Relaxed crystal structures

Ti2ReNi9 (R-3m), relaxed in r2SCAN:
{"group": "R-3m", "cell": {"a": 5.013, "c": 18.864}, "sites": [["Ti", "6c", 0, 0, 0.2175], ["Re", "3a", 0, 0, 0], ["Ni", "9e", 0.5, 0, 0], ["Ni", "18h", 0.1643, 0.8357, 0.5574]]}

Ti2NiSi6 (Cmmm), relaxed in r2SCAN:
{"group": "Cmmm", "cell": {"a": 3.605, "b": 19.172, "c": 3.588}, "sites": [["Ni", "2a", 0, 0, 0], ["Ti", "4j", 0, 0.3225, 0.5], ["Si", "4i", 0, 0.4241, 0], ["Si", "4j", 0, 0.076, 0.5], ["Si", "4i", 0, 0.2092, 0]]}

Ti3NiSi8 (Amm2), relaxed in r2SCAN:
{"group": "Amm2", "cell": {"a": 3.562, "b": 3.549, "c": 27.234}, "sites": [["Ni", "2a", 0, 0, 0], ["Si", "2b", 0.5, 0, 0.0562], ["Si", "2a", 0, 0, 0.5563], ["Ti", "2b", 0.5, 0, 0.6263], ["Si", "2b", 0.5, 0, 0.1977], ["Si", "2a", 0, 0, 0.6978], ["Ti", "2a", 0, 0, 0.2723], ["Si", "2b", 0.5, 0, 0.7924], ["Si", "2a", 0, 0, 0.8509], ["Ti", "2b", 0.5, 0, 0.3738], ["Si", "2a", 0, 0, 0.4459], ["Si", "2b", 0.5, 0, 0.946]]}

TiSi2 (I4/mmm), relaxed in r2SCAN:
{"group": "I4/mmm", "cell": {"a": 3.489, "c": 7.963}, "sites": [["Ti", "2a", 0, 0, 0], ["Si", "4d", 0, 0.5, 0.25]]}

Ti3NiSi8 (P4/mmm), relaxed in r2SCAN:
{"group": "P4/mmm", "cell": {"a": 3.523, "c": 14.874}, "sites": [["Ni", "1a", 0, 0, 0], ["Si", "4i", 0, 0.5, 0.1034], ["Ti", "2h", 0.5, 0.5, 0.2331], ["Si", "4i", 0, 0.5, 0.3669], ["Ti", "1b", 0, 0, 0.5]]}
